Relaxed surfaces of ZrScTi4Zn12O7N11 (Pc)

Miller indices refer to the conventional cell with roughly a = 9.9 Å, b = 17.2 Å, c = 5.2 Å, beta = 90.1°. A slab's termination, or an adsorbate's site, needn't be the most stable one. Unless it was free, the lattice is the bulk crystal's, which may come from another functional.

A (010) slab with C added as an adsorbate (1 C, 22 N, 14 O, 2 Sc, 8 Ti, 24 Zn and 2 Zr atoms), relaxed in RPBE with the first 54 atoms held:
73
Lattice="5.3431 0 0 -0.0196 10.0496 0 0 0 30.6676" pbc="T T F"
Zr 2.735 0.027 6.287
O 4.658 0.013 6.443
O 4.796 3.323 6.406
O 4.802 6.675 6.387
Zn 2.934 6.684 6.745
Zn 2.941 3.351 6.828
N 2.114 8.436 7.217
Zn 0.054 5.011 7.311
O 2.099 5.021 7.325
N 2.116 1.604 7.402
Zn 0.081 8.234 7.436
Zn 0.064 1.772 7.463
Sc 2.66 8.39 9.346
Ti 2.669 1.679 9.369
N 4.617 1.767 9.372
Zn 2.715 5.013 9.44
N 4.79 4.995 9.351
N 4.775 8.265 9.366
N 2.104 0.126 10.247
N 1.942 3.266 10.218
Ti 5.332 3.365 10.262
Ti 0.023 6.655 10.275
N 1.937 6.678 10.27
Zn 0.013 10.047 10.265
N 4.774 3.434 12.121
Zn 2.725 0.023 12.202
O 4.77 0.003 12.212
Zn 2.682 3.368 12.201
N 4.777 6.619 12.151
Zn 2.684 6.672 12.199
Zn 0.047 1.707 13.096
Ti 5.33 5.027 13.119
Zn 0.038 8.35 13.11
O 2.089 8.39 13.132
O 2.091 1.685 13.157
N 1.933 5.013 13.243
N 4.605 5.013 14.924
O 4.763 1.685 15.01
Ti 2.658 5.027 15.049
O 4.761 8.39 15.036
Zn 2.719 1.707 15.072
Zn 2.71 8.35 15.058
Zn 0.054 0.023 15.965
O 2.098 0.003 15.956
Zn 0.01 3.368 15.967
N 2.102 3.434 16.047
N 2.106 6.619 16.016
Zn 0.013 6.672 15.968
N 4.776 0.126 17.921
N 4.614 3.266 17.95
Ti 2.66 3.365 17.905
Ti 2.695 6.655 17.893
N 4.608 6.678 17.898
Zn 2.684 10.047 17.902
Ti 5.339 1.684 18.804
N 1.942 1.771 18.773
Zn 0.043 5.021 18.762
N 2.12 5.003 18.814
N 2.102 8.267 18.827
Sc 5.319 8.397 18.822
N 4.767 1.643 20.736
Zn 2.769 1.776 20.654
Zn 2.719 4.955 20.836
Zn 2.498 8.161 20.78
O 4.769 4.989 20.861
N 4.854 8.586 20.977
Zn 0.259 3.325 21.344
O 2.071 10.045 21.63
O 2.112 3.271 21.783
O 2.101 6.567 21.791
Zr 0.239 0.274 22.046
Zn 0.191 6.347 22.025
C 4.905 8.22 22.229

A (010) slab with C added as an adsorbate (1 C, 22 N, 14 O, 2 Sc, 8 Ti, 24 Zn and 2 Zr atoms, net moment 2 μB), relaxed in RPBE with the first 54 atoms held:
73
Lattice="5.3431 0 0 -0.0196 10.0496 0 0 0 30.6676" pbc="T T F"
Zr 2.735 0.027 6.287
O 4.658 0.013 6.443
O 4.796 3.323 6.406
O 4.802 6.675 6.387
Zn 2.934 6.684 6.745
Zn 2.941 3.351 6.828
N 2.114 8.436 7.217
Zn 0.054 5.011 7.311
O 2.099 5.021 7.325
N 2.116 1.604 7.402
Zn 0.081 8.234 7.436
Zn 0.064 1.772 7.463
Sc 2.66 8.39 9.346
Ti 2.669 1.679 9.369
N 4.617 1.767 9.372
Zn 2.715 5.013 9.44
N 4.79 4.995 9.351
N 4.775 8.265 9.366
N 2.104 0.126 10.247
N 1.942 3.266 10.218
Ti 5.332 3.365 10.262
Ti 0.023 6.655 10.275
N 1.937 6.678 10.27
Zn 0.013 10.047 10.265
N 4.774 3.434 12.121
Zn 2.725 0.023 12.202
O 4.77 0.003 12.212
Zn 2.682 3.368 12.201
N 4.777 6.619 12.151
Zn 2.684 6.672 12.199
Zn 0.047 1.707 13.096
Ti 5.33 5.027 13.119
Zn 0.038 8.35 13.11
O 2.089 8.39 13.132
O 2.091 1.685 13.157
N 1.933 5.013 13.243
N 4.605 5.013 14.924
O 4.763 1.685 15.01
Ti 2.658 5.027 15.049
O 4.761 8.39 15.036
Zn 2.719 1.707 15.072
Zn 2.71 8.35 15.058
Zn 0.054 0.023 15.965
O 2.098 0.003 15.956
Zn 0.01 3.368 15.967
N 2.102 3.434 16.047
N 2.106 6.619 16.016
Zn 0.013 6.672 15.968
N 4.776 0.126 17.921
N 4.614 3.266 17.95
Ti 2.66 3.365 17.905
Ti 2.695 6.655 17.893
N 4.608 6.678 17.898
Zn 2.684 10.047 17.902
Zn 0.029 5.012 18.742
Ti 5.335 1.671 18.812
N 1.948 1.764 18.808
N 2.111 4.997 18.808
N 2.1 8.268 18.812
Sc -0.016 8.399 18.844
Zn 2.737 1.9 20.674
Zn 2.752 8.089 20.699
N 4.765 1.599 20.75
Zn 2.691 5.005 20.843
O 4.735 5.01 20.85
N 4.761 8.41 20.935
Zn 0.206 3.333 21.384
Zn 0.202 6.675 21.472
O 2.067 3.353 21.764
O 2.074 6.634 21.792
Zr 4.617 0.015 22.04
C 2.463 0.056 22.503
O 1.287 0.065 22.952

A (010) slab (22 N, 14 O, 2 Sc, 8 Ti, 24 Zn and 2 Zr atoms), relaxed in RPBE with the first 54 atoms held:
72
Lattice="5.3431 0 0 -0.0196 10.0496 0 0 0 30.6676" pbc="T T F"
Zr 2.735 0.027 6.287
O 4.658 0.013 6.443
O 4.796 3.323 6.406
O 4.802 6.675 6.387
Zn 2.934 6.684 6.745
Zn 2.941 3.351 6.828
N 2.114 8.436 7.217
Zn 0.054 5.011 7.311
O 2.099 5.021 7.325
N 2.116 1.604 7.402
Zn 0.081 8.234 7.436
Zn 0.064 1.772 7.463
Sc 2.66 8.39 9.346
Ti 2.669 1.679 9.369
N 4.617 1.767 9.372
Zn 2.715 5.013 9.44
N 4.79 4.995 9.351
N 4.775 8.265 9.366
N 2.104 0.126 10.247
N 1.942 3.266 10.218
Ti 5.332 3.365 10.262
Ti 0.023 6.655 10.275
N 1.937 6.678 10.27
Zn 0.013 10.047 10.265
N 4.774 3.434 12.121
Zn 2.725 0.023 12.202
O 4.77 0.003 12.212
Zn 2.682 3.368 12.201
N 4.777 6.619 12.151
Zn 2.684 6.672 12.199
Zn 0.047 1.707 13.096
Ti 5.33 5.027 13.119
Zn 0.038 8.35 13.11
O 2.089 8.39 13.132
O 2.091 1.685 13.157
N 1.933 5.013 13.243
N 4.605 5.013 14.924
O 4.763 1.685 15.01
Ti 2.658 5.027 15.049
O 4.761 8.39 15.036
Zn 2.719 1.707 15.072
Zn 2.71 8.35 15.058
Zn 0.054 0.023 15.965
O 2.098 0.003 15.956
Zn 0.01 3.368 15.967
N 2.102 3.434 16.047
N 2.106 6.619 16.016
Zn 0.013 6.672 15.968
N 4.776 0.126 17.921
N 4.614 3.266 17.95
Ti 2.66 3.365 17.905
Ti 2.695 6.655 17.893
N 4.608 6.678 17.898
Zn 2.684 10.047 17.902
Zn 0.042 5.013 18.731
Ti -0.003 1.679 18.799
N 1.945 1.767 18.797
N 2.118 4.996 18.818
N 2.104 8.265 18.804
Sc -0.012 8.391 18.821
Zn 2.736 1.772 20.708
Zn 2.753 8.231 20.735
N 4.789 1.604 20.766
O 4.771 5.021 20.844
Zn 2.723 5.01 20.859
N 4.786 8.436 20.951
Zn 0.269 3.35 21.342
Zn 0.261 6.684 21.423
O 1.991 0.011 21.729
O 2.125 3.322 21.766
O 2.128 6.674 21.787
Zr 0.067 0.026 21.881
